Relaxed surfaces of TiN3Zr2Mo4V (P4/mmm)

Miller indices refer to the conventional cell with roughly a = 3.1 Å, c = 14.5 Å. A slab's termination, or an adsorbate's site, needn't be the most stable one. Unless it was free, the lattice is the bulk crystal's, which may come from another functional.

A (001) slab (4 Mo, 3 N, 1 Ti, 1 V and 2 Zr atoms), relaxed in r2SCAN with the first 4 atoms held:
11
Lattice="3.1515 0 0 0 3.1515 0 0 0 27.4895" pbc="T T F"
Mo 0 0 11.764
Mo 1.576 1.576 13.217
V 0 0 14.773
Mo 1.576 1.576 16.328
N 1.576 1.576 7.505
Ti 0 0 7.636
N 0 0 9.56
Zr 1.576 1.576 9.78
Mo 0 0 17.774
Zr 1.576 1.576 19.72
N 0 0 20.008
